Relaxed structures from a DFT study of Mn on Co's site at the basal ⟨a⟩ edge dislocation in Co (P63/mmc)

They can include metastable forms and reference structures, such as a clean host or a free molecule. Learned potentials proposed many of the starting structures, and made any amorphous part.

The defect in the dipole's cell (Co743Mn, net moment 1228.6 μB), relaxed in RPBE with the first 502 atoms held:
744
Lattice="39.1538 0 0 0.0682 24.4975 2.1788 0 0 8.7151" pbc="T T T"
Co 9.427 5.296 0.511
Co 12.111 5.293 0.528
Co 6.728 5.303 0.561
Co 14.832 5.261 0.603
Co 19.924 0.987 0.742
Co 17.309 1.12 0.718
Co 14.694 1.227 0.691
Co 6.795 1.272 0.68
Co 9.428 1.291 0.673
Co 12.07 1.279 0.676
Co 25.227 4.828 0.71
Co 22.678 4.904 0.705
Co 20.113 5.01 0.694
Co 17.511 5.135 0.667
Co 25.126 0.775 0.777
Co 22.529 0.862 0.76
Co 5.88 9.446 0.857
Co 10.704 9.447 0.927
Co 8.297 9.457 0.914
Co 13.114 9.45 0.887
Co 8.098 3.301 1.234
Co 10.758 3.294 1.22
Co 16.056 3.208 1.316
Co 13.414 3.287 1.257
Co 24.245 15.09 1.342
Co 23.881 2.838 1.432
Co 21.295 2.939 1.408
Co 18.688 3.068 1.37
Co 24.046 6.899 1.417
Co 21.556 6.989 1.432
Co 24.162 10.996 1.392
Co 21.711 11.099 1.433
Co 21.816 15.221 1.413
Co 19.091 7.109 1.463
Co 16.668 7.256 1.538
Co 19.27 11.233 1.478
Co 16.831 11.371 1.524
Co 19.377 15.364 1.459
Co 2.073 15.455 1.482
Co 4.541 15.55 1.504
Co 16.923 15.485 1.489
Co 7.018 15.61 1.521
Co 9.498 15.634 1.53
Co 11.977 15.621 1.527
Co 14.454 15.571 1.511
Co 7.053 11.51 1.598
Co 9.497 11.519 1.625
Co 11.937 11.513 1.614
Co 14.385 11.471 1.573
Co 7.105 7.394 1.748
Co 14.284 7.38 1.679
Co 9.499 7.357 1.81
Co 11.901 7.366 1.789
Co 29.078 17.145 2.542
Co 26.68 17.123 2.584
Co 31.478 17.118 2.581
Co 8.084 5.301 2.708
Co 10.768 5.293 2.689
Co 13.466 5.29 2.739
Co 26.629 12.991 2.748
Co 24.3 17.139 2.715
Co 33.857 17.119 2.71
Co 16.184 5.202 2.819
Co 24.104 8.946 2.848
Co 24.179 13.047 2.793
Co 21.736 13.16 2.842
Co 21.909 17.282 2.842
Co 36.248 17.255 2.838
Co 23.828 0.813 2.948
Co 21.228 0.921 2.93
Co 18.617 1.054 2.909
Co 5.487 1.244 2.867
Co 16.001 1.18 2.883
Co 8.109 1.286 2.854
Co 10.75 1.288 2.852
Co 13.384 1.26 2.861
Co 23.953 4.862 2.887
Co 21.398 4.954 2.88
Co 18.818 5.07 2.862
Co 21.639 9.041 2.872
Co 19.189 9.169 2.905
Co 19.297 13.301 2.887
Co 16.854 13.429 2.932
Co 19.474 17.422 2.902
Co 38.682 17.392 2.898
Co 2 17.507 2.923
Co 17 17.535 2.927
Co 4.494 17.596 2.936
Co 14.507 17.618 2.94
Co 6.996 17.656 2.944
Co 9.501 17.681 2.947
Co 12.005 17.668 2.946
Co 1.774 21.559 2.94
Co 17.234 21.588 2.938
Co 4.356 21.657 2.92
Co 6.929 21.723 2.91
Co 12.077 21.736 2.91
Co 14.652 21.68 2.919
Co 9.502 21.751 2.907
Co 26.424 0.747 2.964
Co 16.754 9.315 2.956
Co 14.325 9.43 3.032
Co 4.591 13.5 2.958
Co 14.402 13.522 2.971
Co 7.047 13.562 2.987
Co 9.499 13.581 2.998
Co 11.949 13.57 2.994
Co 22.46 21.324 3.022
Co 35.703 21.3 3.024
Co 38.328 21.434 2.974
Co 19.834 21.465 2.972
Co 9.501 9.449 3.107
Co 7.091 9.462 3.068
Co 11.908 9.45 3.091
Co 25.101 21.222 3.082
Co 27.752 21.205 3.129
Co 30.413 21.201 3.13
Co 33.064 21.208 3.083
Co 6.774 3.299 3.437
Co 9.428 3.297 3.399
Co 12.088 3.293 3.412
Co 27.871 15.05 3.433
Co 17.375 3.14 3.523
Co 14.736 3.26 3.465
Co 25.459 15.054 3.483
Co 25.169 2.801 3.617
Co 22.59 2.884 3.6
Co 19.995 3.001 3.57
Co 22.799 6.94 3.602
Co 20.319 7.046 3.622
Co 22.936 11.042 3.591
Co 25.389 10.961 3.555
Co 20.49 11.164 3.634
Co 23.031 15.149 3.56
Co 20.598 15.294 3.617
Co 3.142 19.59 3.646
Co 15.861 19.616 3.647
Co 5.689 19.667 3.643
Co 8.231 19.712 3.642
Co 10.772 19.718 3.642
Co 13.314 19.685 3.644
Co 21.213 23.411 3.63
Co 18.601 23.545 3.607
Co 3.012 23.633 3.595
Co 5.606 23.722 3.579
Co 13.402 23.739 3.573
Co 15.998 23.662 3.589
Co 8.2 23.768 3.565
Co 10.802 23.773 3.561
Co 17.873 7.18 3.671
Co 18.051 11.304 3.68
Co 15.61 11.429 3.727
Co 18.152 15.428 3.654
Co 3.305 15.506 3.672
Co 15.69 15.533 3.68
Co 5.779 15.585 3.692
Co 8.258 15.627 3.706
Co 10.738 15.632 3.709
Co 13.216 15.601 3.699
Co 34.491 19.244 3.732
Co 23.664 19.266 3.73
Co 21.01 19.397 3.677
Co 37.147 19.369 3.677
Co 0.583 19.487 3.654
Co 18.421 19.517 3.656
Co 26.449 23.228 3.676
Co 29.087 23.209 3.681
Co 23.829 23.294 3.657
Co 15.473 7.331 3.782
Co 5.828 11.487 3.755
Co 8.277 11.519 3.794
Co 10.717 11.517 3.803
Co 13.16 11.499 3.775
Co 26.388 19.205 3.81
Co 29.078 19.205 3.846
Co 31.767 19.197 3.812
Co 13.095 7.382 3.925
Co 8.299 7.373 3.97
Co 10.701 7.354 3.988
Co 27.876 17.14 4.731
Co 30.28 17.137 4.73
Co 25.489 17.111 4.819
Co 32.668 17.101 4.815
Co 6.728 5.302 4.919
Co 9.427 5.296 4.868
Co 12.111 5.294 4.886
Co 25.404 13.011 4.948
Co 14.694 1.227 5.049
Co 6.795 1.272 5.037
Co 9.428 1.291 5.031
Co 12.07 1.279 5.034
Co 17.511 5.135 5.024
Co 14.831 5.261 4.96
Co 25.342 8.911 5.017
Co 22.87 8.989 5.038
Co 22.956 13.097 4.997
Co 20.517 13.23 5.044
Co 23.109 17.205 4.966
Co 35.048 17.182 4.961
Co 25.126 0.775 5.135
Co 22.529 0.862 5.118
Co 19.924 0.987 5.099
Co 17.309 1.12 5.075
Co 25.227 4.828 5.067
Co 22.678 4.904 5.063
Co 20.113 5.01 5.052
Co 20.412 9.102 5.065
Co 17.97 9.241 5.106
Co 18.077 13.368 5.088
Co 15.628 13.481 5.131
Co 37.459 17.326 5.054
Co 20.697 17.355 5.057
Co 0.76 17.452 5.092
Co 18.241 17.482 5.096
Co 3.245 17.555 5.109
Co 5.744 17.63 5.119
Co 13.257 17.647 5.123
Co 15.755 17.58 5.113
Co 8.248 17.673 5.125
Co 10.753 17.679 5.126
Co 0.477 21.499 5.134
Co 18.531 21.53 5.132
Co 3.067 21.612 5.108
Co 15.941 21.639 5.106
Co 5.642 21.695 5.093
Co 8.215 21.742 5.087
Co 10.789 21.749 5.087
Co 13.364 21.713 5.092
Co 5.88 9.446 5.214
Co 15.539 9.382 5.171
Co 13.114 9.45 5.245
Co 5.819 13.536 5.153
Co 8.274 13.576 5.174
Co 10.724 13.579 5.176
Co 13.175 13.552 5.164
Co 34.384 21.243 5.232
Co 23.78 21.263 5.231
Co 21.144 21.395 5.174
Co 37.018 21.367 5.176
Co 10.704 9.447 5.285
Co 8.297 9.457 5.272
Co 26.425 21.207 5.288
Co 29.083 21.204 5.315
Co 31.741 21.198 5.289
Co 8.099 3.301 5.591
Co 10.759 3.294 5.577
Co 13.414 3.287 5.615
Co 26.667 15.046 5.632
Co 29.075 15.052 5.604
Co 18.688 3.068 5.727
Co 16.056 3.208 5.674
Co 24.162 10.996 5.749
Co 24.245 15.089 5.7
Co 6.902 23.75 5.75
Co 9.5 23.775 5.739
Co 12.103 23.761 5.744
Co 23.881 2.838 5.789
Co 21.295 2.939 5.766
Co 24.046 6.899 5.774
Co 21.556 6.989 5.789
Co 19.091 7.109 5.82
Co 21.711 11.099 5.791
Co 19.27 11.233 5.835
Co 21.816 15.221 5.771
Co 19.377 15.364 5.816
Co 2.073 15.455 5.839
Co 16.923 15.485 5.847
Co 38.447 19.429 5.842
Co 1.865 19.542 5.828
Co 19.71 19.459 5.843
Co 4.416 19.633 5.823
Co 17.138 19.57 5.829
Co 6.96 19.694 5.821
Co 9.501 19.72 5.82
Co 12.043 19.706 5.822
Co 14.587 19.655 5.824
Co 22.522 23.348 5.822
Co 25.137 23.254 5.847
Co 19.906 23.478 5.797
Co 17.298 23.608 5.777
Co 4.309 23.683 5.766
Co 14.7 23.706 5.76
Co 16.668 7.256 5.895
Co 16.831 11.371 5.882
Co 14.385 11.471 5.93
Co 4.541 15.55 5.861
Co 7.018 15.61 5.879
Co 9.498 15.634 5.888
Co 11.977 15.621 5.884
Co 14.454 15.571 5.869
Co 22.325 19.331 5.877
Co 35.831 19.305 5.878
Co 27.766 23.214 5.859
Co 14.284 7.38 6.036
Co 7.053 11.51 5.956
Co 9.497 11.519 5.982
Co 11.937 11.513 5.972
Co 25.026 19.218 5.951
Co 27.737 19.205 6.015
Co 30.42 19.202 6.016
Co 33.129 19.204 5.953
Co 7.105 7.393 6.106
Co 11.901 7.366 6.147
Co 9.498 7.357 6.167
Co 26.68 17.123 6.941
Co 29.078 17.146 6.9
Co 31.477 17.117 6.939
Co 10.768 5.293 7.047
Co 8.084 5.301 7.065
Co 13.467 5.29 7.097
Co 26.629 12.991 7.106
Co 24.3 17.137 7.073
Co 33.857 17.12 7.067
Co 5.487 1.244 7.225
Co 16.001 1.18 7.24
Co 8.109 1.286 7.211
Co 10.75 1.288 7.21
Co 13.385 1.26 7.218
Co 23.953 4.862 7.244
Co 21.398 4.954 7.237
Co 18.818 5.07 7.22
Co 16.184 5.202 7.176
Co 24.104 8.946 7.205
Co 21.639 9.041 7.229
Co 24.179 13.047 7.151
Co 21.736 13.16 7.199
Co 19.297 13.3 7.245
Co 21.909 17.282 7.2
Co 36.248 17.255 7.195
Co 26.424 0.747 7.322
Co 23.828 0.813 7.305
Co 21.228 0.921 7.288
Co 18.617 1.054 7.266
Co 19.189 9.169 7.262
Co 16.754 9.314 7.314
Co 16.854 13.429 7.289
Co 4.591 13.5 7.315
Co 14.402 13.522 7.328
Co 7.047 13.562 7.345
Co 19.474 17.422 7.259
Co 38.682 17.392 7.256
Co 2 17.507 7.28
Co 17.001 17.535 7.285
Co 4.494 17.596 7.293
Co 14.507 17.618 7.297
Co 6.996 17.656 7.302
Co 9.501 17.681 7.305
Co 12.005 17.668 7.304
Co 38.328 21.434 7.332
Co 19.834 21.465 7.33
Co 1.774 21.558 7.298
Co 17.234 21.588 7.296
Co 4.356 21.658 7.278
Co 6.929 21.723 7.268
Co 12.077 21.736 7.267
Co 14.652 21.68 7.276
Co 9.502 21.751 7.265
Co 14.325 9.43 7.389
Co 7.091 9.461 7.426
Co 11.908 9.45 7.449
Co 9.499 13.581 7.356
Co 11.949 13.57 7.351
Co 25.101 21.222 7.439
Co 33.064 21.208 7.441
Co 22.461 21.324 7.38
Co 35.703 21.3 7.382
Co 9.501 9.449 7.464
Co 27.753 21.205 7.486
Co 30.413 21.201 7.487
Co 6.773 3.299 7.794
Co 9.428 3.296 7.756
Co 12.088 3.293 7.769
Co 14.736 3.26 7.823
Co 25.459 15.055 7.841
Co 27.871 15.051 7.79
Co 19.995 3.001 7.927
Co 17.375 3.14 7.881
Co 22.936 11.042 7.948
Co 25.389 10.961 7.912
Co 23.031 15.149 7.917
Co 5.605 23.722 7.937
Co 13.402 23.739 7.93
Co 15.998 23.662 7.947
Co 8.2 23.768 7.922
Co 10.802 23.773 7.919
Co 25.169 2.801 7.975
Co 22.59 2.884 7.958
Co 22.799 6.94 7.959
Co 20.319 7.046 7.98
Co 17.873 7.18 8.028
Co 20.49 11.164 7.992
Co 18.051 11.304 8.037
Co 20.598 15.294 7.975
Co 18.152 15.428 8.011
Co 3.305 15.506 8.03
Co 15.69 15.532 8.037
Co 5.779 15.585 8.049
Co 21.01 19.397 8.035
Co 37.147 19.368 8.035
Co 0.583 19.487 8.012
Co 18.421 19.517 8.013
Co 3.142 19.59 8.003
Co 15.861 19.616 8.005
Co 5.689 19.667 8
Co 8.231 19.712 7.999
Co 10.772 19.718 8
Co 13.314 19.685 8.001
Co 26.449 23.228 8.033
Co 29.087 23.209 8.039
Co 23.829 23.294 8.014
Co 21.214 23.411 7.987
Co 18.601 23.545 7.965
Co 3.012 23.633 7.953
Co 15.473 7.33 8.139
Co 15.61 11.429 8.085
Co 5.828 11.487 8.112
Co 13.16 11.5 8.132
Co 8.258 15.627 8.063
Co 10.738 15.632 8.067
Co 13.216 15.601 8.056
Co 34.491 19.245 8.09
Co 23.664 19.265 8.088
Co 8.276 11.519 8.152
Co 10.717 11.517 8.16
Co 26.389 19.205 8.168
Co 29.079 19.205 8.204
Co 31.768 19.196 8.169
Co 8.298 7.372 8.327
Co 10.701 7.354 8.346
Co 13.095 7.382 8.282
Co 27.876 17.14 9.089
Co 30.281 17.137 9.088
Co 25.489 17.112 9.176
Co 32.668 17.101 9.172
Co 25.404 13.012 9.306
Co 23.109 17.205 9.323
Co 35.048 17.182 9.318
Co 25.342 8.911 9.374
Co 22.87 8.989 9.395
Co 20.412 9.102 9.423
Co 22.956 13.097 9.354
Co 20.517 13.23 9.401
Co 18.077 13.368 9.446
Co 37.459 17.326 9.411
Co 20.697 17.355 9.415
Co 0.76 17.452 9.449
Co 5.642 21.695 9.45
Co 8.215 21.742 9.444
Co 10.789 21.749 9.444
Co 13.364 21.713 9.449
Co 17.97 9.241 9.464
Co 15.539 9.382 9.529
Co 5.819 13.536 9.511
Co 15.628 13.481 9.489
Co 8.274 13.576 9.531
Co 10.724 13.579 9.534
Co 13.175 13.551 9.521
Co 18.241 17.482 9.453
Co 3.245 17.555 9.466
Co 5.744 17.63 9.477
Co 13.257 17.647 9.48
Co 15.755 17.58 9.471
Co 8.248 17.673 9.482
Co 10.753 17.679 9.484
Co 21.144 21.395 9.532
Co 37.018 21.367 9.533
Co 0.477 21.499 9.492
Co 18.531 21.53 9.49
Co 3.066 21.612 9.465
Co 15.941 21.639 9.463
Co 26.425 21.207 9.645
Co 31.741 21.198 9.647
Co 34.384 21.243 9.589
Co 23.78 21.263 9.588
Co 29.083 21.204 9.672
Co 26.667 15.047 9.99
Co 29.075 15.052 9.961
Co 17.298 23.608 10.134
Co 4.309 23.683 10.124
Co 6.902 23.75 10.108
Co 14.7 23.706 10.117
Co 9.5 23.776 10.097
Co 12.103 23.761 10.102
Co 22.325 19.33 10.234
Co 35.831 19.305 10.236
Co 38.447 19.429 10.2
Co 1.865 19.542 10.185
Co 19.71 19.459 10.2
Co 4.416 19.632 10.18
Co 17.138 19.57 10.187
Co 6.96 19.694 10.178
Co 9.501 19.72 10.178
Co 12.043 19.706 10.179
Co 14.587 19.655 10.181
Co 27.766 23.214 10.216
Co 22.522 23.348 10.18
Co 25.137 23.254 10.204
Co 19.906 23.478 10.154
Co 25.026 19.219 10.308
Co 33.129 19.204 10.31
Co 27.738 19.205 10.373
Co 30.42 19.201 10.373
Co 4.011 5.225 0.642
Co 38.114 0.955 0.747
Co 1.568 1.085 0.726
Co 4.181 1.202 0.7
Co 27.769 4.785 0.712
Co 30.31 4.782 0.713
Co 32.852 4.821 0.713
Co 35.397 4.881 0.722
Co 37.951 4.986 0.705
Co 1.378 5.1 0.686
Co 27.724 0.731 0.791
Co 30.327 0.727 0.792
Co 32.924 0.762 0.78
Co 35.515 0.84 0.764
Co 2.815 3.167 1.345
Co 5.452 3.277 1.287
Co 29.031 2.748 1.447
Co 26.457 2.773 1.443
Co 31.606 2.766 1.446
Co 34.178 2.828 1.439
Co 36.755 2.919 1.422
Co 0.196 3.033 1.391
Co 26.545 6.84 1.409
Co 29.049 6.818 1.406
Co 31.552 6.834 1.408
Co 34.058 6.886 1.432
Co 36.556 6.968 1.442
Co 39.037 7.077 1.446
Co 26.615 10.937 1.364
Co 29.065 10.919 1.356
Co 31.516 10.93 1.363
Co 33.972 10.975 1.39
Co 36.426 11.068 1.427
Co 36.335 15.194 1.408
Co 2.327 7.209 1.494
Co 38.872 11.199 1.465
Co 2.159 11.333 1.506
Co 38.774 15.332 1.452
Co 4.727 7.352 1.607
Co 4.602 11.448 1.552
Co 29.07 12.981 2.729
Co 31.512 12.982 2.747
Co 2.686 5.163 2.847
Co 5.365 5.279 2.782
Co 26.579 8.887 2.83
Co 29.058 8.865 2.824
Co 31.537 8.879 2.829
Co 33.962 13.028 2.79
Co 36.407 13.132 2.836
Co 36.814 0.897 2.934
Co 0.264 1.021 2.915
Co 2.875 1.147 2.892
Co 26.498 4.802 2.89
Co 29.039 4.779 2.891
Co 31.58 4.796 2.89
Co 34.122 4.85 2.894
Co 36.674 4.935 2.89
Co 0.084 5.042 2.874
Co 34.015 8.931 2.851
Co 36.49 9.017 2.871
Co 38.946 9.134 2.893
Co 2.235 9.27 2.933
Co 38.848 13.267 2.879
Co 2.138 13.396 2.918
Co 29.025 0.724 2.973
Co 31.626 0.739 2.966
Co 34.22 0.798 2.95
Co 4.666 9.403 2.997
Co 30.278 15.047 3.431
Co 1.503 3.099 3.549
Co 4.133 3.23 3.496
Co 27.841 10.924 3.537
Co 30.29 10.92 3.536
Co 32.691 15.041 3.481
Co 27.744 2.755 3.624
Co 30.318 2.752 3.626
Co 32.89 2.79 3.623
Co 35.465 2.865 3.612
Co 38.051 2.972 3.588
Co 27.797 6.824 3.586
Co 30.301 6.821 3.586
Co 25.295 6.865 3.591
Co 32.802 6.856 3.592
Co 35.308 6.923 3.606
Co 37.803 7.02 3.615
Co 1.111 7.141 3.644
Co 32.743 10.948 3.554
Co 35.2 11.021 3.587
Co 37.651 11.133 3.625
Co 35.12 15.124 3.555
Co 37.553 15.263 3.612
Co 0.845 15.396 3.647
Co 36.955 23.383 3.636
Co 0.41 23.511 3.613
Co 3.533 7.281 3.72
Co 0.94 11.266 3.664
Co 3.38 11.396 3.708
Co 31.726 23.219 3.677
Co 34.342 23.275 3.661
Co 5.917 7.396 3.86
Co 27.85 12.983 4.913
Co 30.29 12.979 4.912
Co 32.737 12.997 4.947
Co 1.379 5.101 5.043
Co 4.012 5.226 4.999
Co 27.819 8.871 5.004
Co 30.297 8.868 5.004
Co 32.776 8.9 5.015
Co 35.254 8.969 5.037
Co 35.186 13.076 4.994
Co 37.627 13.198 5.037
Co 27.724 0.731 5.149
Co 30.326 0.727 5.15
Co 32.923 0.764 5.138
Co 35.516 0.84 5.122
Co 38.114 0.958 5.105
Co 1.569 1.085 5.083
Co 4.181 1.202 5.058
Co 27.768 4.785 5.069
Co 30.309 4.782 5.07
Co 32.849 4.819 5.068
Co 35.397 4.889 5.071
Co 37.954 4.986 5.059
Co 37.721 9.073 5.057
Co 1.016 9.201 5.09
Co 3.451 9.34 5.14
Co 0.916 13.333 5.077
Co 3.364 13.452 5.117
Co 5.452 3.277 5.645
Co 31.483 15.039 5.63
Co 0.197 3.034 5.749
Co 2.816 3.167 5.703
Co 26.615 10.937 5.722
Co 29.065 10.919 5.713
Co 31.515 10.929 5.721
Co 33.972 10.975 5.748
Co 33.904 15.071 5.695
Co 29.031 2.748 5.804
Co 26.456 2.773 5.801
Co 31.604 2.767 5.803
Co 34.177 2.828 5.796
Co 36.756 2.919 5.78
Co 26.544 6.84 5.767
Co 29.047 6.818 5.765
Co 31.548 6.834 5.767
Co 34.046 6.885 5.77
Co 36.569 6.969 5.78
Co 39.042 7.077 5.805
Co 36.426 11.068 5.785
Co 38.874 11.198 5.823
Co 36.335 15.194 5.765
Co 38.774 15.332 5.81
Co 35.649 23.325 5.827
Co 38.26 23.447 5.803
Co 1.712 23.574 5.783
Co 2.329 7.209 5.854
Co 2.16 11.333 5.864
Co 4.603 11.449 5.91
Co 30.409 23.209 5.859
Co 33.036 23.241 5.85
Co 4.728 7.352 5.963
Co 5.364 5.28 7.14
Co 29.07 12.981 7.086
Co 31.512 12.981 7.104
Co 33.962 13.03 7.148
Co 2.875 1.147 7.25
Co 26.497 4.802 7.247
Co 29.038 4.779 7.249
Co 34.112 4.842 7.243
Co 36.682 4.928 7.24
Co 0.087 5.042 7.235
Co 2.686 5.163 7.205
Co 26.579 8.887 7.188
Co 29.057 8.865 7.181
Co 31.534 8.88 7.189
Co 34.009 8.938 7.2
Co 36.495 9.024 7.222
Co 36.408 13.134 7.194
Co 38.848 13.265 7.236
Co 29.025 0.724 7.33
Co 31.627 0.74 7.323
Co 34.219 0.796 7.308
Co 36.814 0.895 7.292
Co 0.263 1.022 7.273
Co 31.576 4.796 7.25
Co 38.949 9.135 7.252
Co 2.236 9.27 7.291
Co 2.139 13.396 7.276
Co 4.666 9.404 7.354
Co 30.278 15.046 7.789
Co 32.691 15.042 7.838
Co 38.05 2.975 7.945
Co 1.503 3.099 7.906
Co 4.133 3.23 7.853
Co 27.794 6.824 7.944
Co 30.296 6.821 7.944
Co 25.294 6.865 7.948
Co 32.793 6.855 7.943
Co 27.841 10.924 7.894
Co 30.289 10.92 7.894
Co 32.743 10.944 7.911
Co 35.199 11.03 7.944
Co 35.12 15.125 7.912
Co 27.743 2.755 7.982
Co 30.318 2.752 7.983
Co 32.891 2.795 7.98
Co 35.466 2.857 7.967
Mn 35.308 6.921 7.96
Co 37.813 7.021 7.966
Co 1.116 7.141 8.003
Co 37.65 11.128 7.982
Co 0.94 11.266 8.021
Co 37.553 15.264 7.969
Co 0.845 15.396 8.004
Co 31.725 23.219 8.035
Co 34.343 23.275 8.018
Co 36.955 23.383 7.993
Co 0.41 23.512 7.971
Co 3.536 7.281 8.078
Co 3.38 11.396 8.065
Co 5.917 7.397 8.218
Co 27.85 12.983 9.27
Co 30.29 12.979 9.27
Co 32.737 13 9.303
Co 27.819 8.871 9.362
Co 30.298 8.868 9.362
Co 32.779 8.898 9.374
Co 35.254 8.978 9.404
Co 37.719 9.071 9.416
Co 1.015 9.201 9.448
Co 35.187 13.075 9.351
Co 37.627 13.2 9.394
Co 0.915 13.333 9.435
Co 3.451 9.339 9.497
Co 3.364 13.452 9.475
Co 31.483 15.039 9.988
Co 33.904 15.071 10.053
Co 1.712 23.575 10.14
Co 30.409 23.21 10.216
Co 33.036 23.24 10.208
Co 35.649 23.325 10.184
Co 38.261 23.446 10.161
